Relaxed structures from a DFT study of NHN adsorbed on Ru(0001)

They can include metastable forms and reference structures, such as a clean host or a free molecule. Learned potentials proposed many of the starting structures, and made any amorphous part.

A slab (HN2Ru64), relaxed in rev-vdW-DF2 with the first 32 atoms held:
67
Lattice="10.8425 0 0 -5.4212 9.3898 0 0 0 22.5" pbc="T T F"
Ru 0 1.565 6
Ru 2.711 1.565 6
Ru 5.421 1.565 6
Ru 8.132 1.565 6
Ru -1.355 3.912 6
Ru 1.355 3.912 6
Ru 4.066 3.912 6
Ru 6.777 3.912 6
Ru -2.711 6.26 6
Ru 0 6.26 6
Ru 2.711 6.26 6
Ru 5.421 6.26 6
Ru -4.066 8.607 6
Ru -1.355 8.607 6
Ru 1.355 8.607 6
Ru 4.066 8.607 6
Ru 1.355 0.783 8.138
Ru 4.066 0.783 8.138
Ru 6.777 0.783 8.138
Ru 9.487 0.783 8.138
Ru 0 3.13 8.138
Ru 2.711 3.13 8.138
Ru 5.421 3.13 8.138
Ru 8.132 3.13 8.138
Ru -1.355 5.477 8.138
Ru 1.355 5.477 8.138
Ru 4.066 5.477 8.138
Ru 6.777 5.477 8.138
Ru -2.711 7.825 8.138
Ru 0 7.825 8.138
Ru 2.711 7.825 8.138
Ru 5.421 7.825 8.138
Ru 2.718 6.248 10.235
Ru 2.717 1.549 10.269
Ru 0.005 1.562 10.272
Ru 5.43 1.56 10.272
Ru 8.137 1.564 10.266
Ru -1.35 3.909 10.265
Ru 1.36 3.917 10.275
Ru 4.069 3.916 10.275
Ru 6.783 3.908 10.267
Ru 0.014 6.245 10.275
Ru -2.701 6.257 10.268
Ru 5.419 6.251 10.276
Ru -4.055 8.604 10.269
Ru -1.357 8.607 10.267
Ru 1.368 8.605 10.277
Ru 4.067 8.608 10.276
Ru 1.352 0.777 12.328
Ru 4.079 0.778 12.33
Ru 6.771 0.793 12.332
Ru 9.499 0.805 12.331
Ru 0.004 3.137 12.336
Ru 2.711 3.072 12.324
Ru 5.415 3.142 12.333
Ru 8.134 3.131 12.331
Ru -1.332 5.475 12.332
Ru 6.76 5.474 12.331
Ru -2.708 7.811 12.331
Ru -0.036 7.852 12.322
Ru 5.467 7.853 12.328
Ru 1.28 5.437 12.414
Ru 4.147 5.439 12.412
Ru 2.716 7.881 12.38
N 2.718 6.181 13.594
N 2.785 7.217 14.427
H 1.881 7.336 14.92

A slab (HN2Ru64), relaxed in rev-vdW-DF2 with the first 32 atoms held:
67
Lattice="10.8425 0 0 -5.4212 9.3898 0 0 0 22.5" pbc="T T F"
Ru 0 1.565 6
Ru 2.711 1.565 6
Ru 5.421 1.565 6
Ru 8.132 1.565 6
Ru -1.355 3.912 6
Ru 1.355 3.912 6
Ru 4.066 3.912 6
Ru 6.777 3.912 6
Ru -2.711 6.26 6
Ru 0 6.26 6
Ru 2.711 6.26 6
Ru 5.421 6.26 6
Ru -4.066 8.607 6
Ru -1.355 8.607 6
Ru 1.355 8.607 6
Ru 4.066 8.607 6
Ru 1.355 0.783 8.138
Ru 4.066 0.783 8.138
Ru 6.777 0.783 8.138
Ru 9.487 0.783 8.138
Ru 0 3.13 8.138
Ru 2.711 3.13 8.138
Ru 5.421 3.13 8.138
Ru 8.132 3.13 8.138
Ru -1.355 5.477 8.138
Ru 1.355 5.477 8.138
Ru 4.066 5.477 8.138
Ru 6.777 5.477 8.138
Ru -2.711 7.825 8.138
Ru 0 7.825 8.138
Ru 2.711 7.825 8.138
Ru 5.421 7.825 8.138
Ru 0.001 1.567 10.26
Ru 2.72 1.568 10.273
Ru 5.429 1.56 10.264
Ru 8.143 1.562 10.264
Ru -1.344 3.904 10.271
Ru 1.357 3.909 10.251
Ru 4.077 3.912 10.261
Ru 6.783 3.907 10.273
Ru -2.705 6.254 10.282
Ru 0.012 6.254 10.271
Ru 2.716 6.253 10.26
Ru 5.432 6.258 10.27
Ru -4.062 8.598 10.271
Ru -1.349 8.603 10.265
Ru 1.361 8.602 10.262
Ru 4.07 8.604 10.269
Ru 1.353 0.73 12.312
Ru 4.079 0.773 12.327
Ru 6.78 0.78 12.329
Ru 9.49 0.789 12.33
Ru 5.415 3.121 12.326
Ru 8.124 3.115 12.332
Ru -1.393 5.487 12.329
Ru 4.098 5.489 12.329
Ru 6.763 5.466 12.331
Ru -2.711 7.833 12.324
Ru 0 7.843 12.325
Ru 2.697 7.808 12.325
Ru 5.408 7.817 12.332
Ru 2.74 3.099 12.38
Ru 1.346 5.547 12.417
Ru -0.026 3.126 12.468
N 0.77 4.399 13.932
N 1.49 3.263 14.002
H 1.39 2.74 14.884

A slab (HN2Ru64), relaxed in rev-vdW-DF2 with the first 32 atoms held:
67
Lattice="10.8425 0 0 -5.4212 9.3898 0 0 0 22.5" pbc="T T F"
Ru 0 1.565 6
Ru 2.711 1.565 6
Ru 5.421 1.565 6
Ru 8.132 1.565 6
Ru -1.355 3.912 6
Ru 1.355 3.912 6
Ru 4.066 3.912 6
Ru 6.777 3.912 6
Ru -2.711 6.26 6
Ru 0 6.26 6
Ru 2.711 6.26 6
Ru 5.421 6.26 6
Ru -4.066 8.607 6
Ru -1.355 8.607 6
Ru 1.355 8.607 6
Ru 4.066 8.607 6
Ru 1.355 0.783 8.138
Ru 4.066 0.783 8.138
Ru 6.777 0.783 8.138
Ru 9.487 0.783 8.138
Ru 0 3.13 8.138
Ru 2.711 3.13 8.138
Ru 5.421 3.13 8.138
Ru 8.132 3.13 8.138
Ru -1.355 5.477 8.138
Ru 1.355 5.477 8.138
Ru 4.066 5.477 8.138
Ru 6.777 5.477 8.138
Ru -2.711 7.825 8.138
Ru 0 7.825 8.138
Ru 2.711 7.825 8.138
Ru 5.421 7.825 8.138
Ru 0.012 1.576 10.243
Ru 2.706 6.241 10.247
Ru 2.714 1.556 10.274
Ru 5.415 1.567 10.266
Ru 8.146 1.558 10.267
Ru -1.351 3.902 10.275
Ru 1.358 3.909 10.269
Ru 4.076 3.913 10.274
Ru 6.785 3.902 10.271
Ru -2.707 6.258 10.266
Ru 0.011 6.259 10.272
Ru 5.423 6.255 10.269
Ru -4.061 8.609 10.268
Ru -1.344 8.605 10.27
Ru 1.367 8.601 10.279
Ru 4.077 8.601 10.267
Ru 1.327 0.784 12.326
Ru 4.048 0.782 12.329
Ru -0.005 3.124 12.327
Ru 2.71 3.129 12.33
Ru 5.408 3.144 12.328
Ru 8.142 3.176 12.341
Ru -1.363 5.483 12.33
Ru 1.355 5.481 12.327
Ru 4.056 5.492 12.328
Ru 6.777 5.473 12.329
Ru -2.705 7.825 12.33
Ru -0.04 7.793 12.338
Ru 5.465 7.798 12.332
Ru 6.721 0.813 12.384
Ru 9.506 0.769 12.404
Ru 2.742 7.791 12.406
N 2.785 9.341 13.702
N 7.307 0.533 14.464
H 1.296 9.21 14.933

A slab (HN2Ru64), relaxed in rev-vdW-DF2 with the first 32 atoms held:
67
Lattice="10.8425 0 0 -5.4212 9.3898 0 0 0 22.5" pbc="T T F"
Ru 0 1.565 6
Ru 2.711 1.565 6
Ru 5.421 1.565 6
Ru 8.132 1.565 6
Ru -1.355 3.912 6
Ru 1.355 3.912 6
Ru 4.066 3.912 6
Ru 6.777 3.912 6
Ru -2.711 6.26 6
Ru 0 6.26 6
Ru 2.711 6.26 6
Ru 5.421 6.26 6
Ru -4.066 8.607 6
Ru -1.355 8.607 6
Ru 1.355 8.607 6
Ru 4.066 8.607 6
Ru 1.355 0.783 8.138
Ru 4.066 0.783 8.138
Ru 6.777 0.783 8.138
Ru 9.487 0.783 8.138
Ru 0 3.13 8.138
Ru 2.711 3.13 8.138
Ru 5.421 3.13 8.138
Ru 8.132 3.13 8.138
Ru -1.355 5.477 8.138
Ru 1.355 5.477 8.138
Ru 4.066 5.477 8.138
Ru 6.777 5.477 8.138
Ru -2.711 7.825 8.138
Ru 0 7.825 8.138
Ru 2.711 7.825 8.138
Ru 5.421 7.825 8.138
Ru 0.011 1.563 10.271
Ru 2.711 1.562 10.271
Ru 5.438 1.563 10.274
Ru 8.142 1.566 10.258
Ru -1.353 3.909 10.273
Ru 1.36 3.907 10.281
Ru 4.073 3.905 10.266
Ru 6.783 3.909 10.264
Ru -2.702 6.26 10.264
Ru 0.003 6.261 10.268
Ru 2.715 6.261 10.274
Ru 5.428 6.257 10.264
Ru -4.061 8.602 10.27
Ru -1.344 8.597 10.263
Ru 1.36 8.6 10.252
Ru 4.07 8.607 10.262
Ru 1.345 0.767 12.331
Ru 4.03 0.802 12.313
Ru 9.514 0.803 12.328
Ru -0.01 3.118 12.332
Ru 2.718 3.124 12.325
Ru 5.421 3.142 12.329
Ru 8.121 3.125 12.327
Ru 1.344 5.427 12.327
Ru -1.37 5.474 12.332
Ru 4.083 5.466 12.324
Ru 6.778 5.479 12.329
Ru -2.704 7.821 12.328
Ru 5.403 7.817 12.325
Ru 6.772 0.818 12.384
Ru 2.76 7.777 12.412
Ru -0.011 7.803 12.463
N 1.49 7.847 13.941
N 0.865 9.037 14.004
H 0.362 9.214 14.885
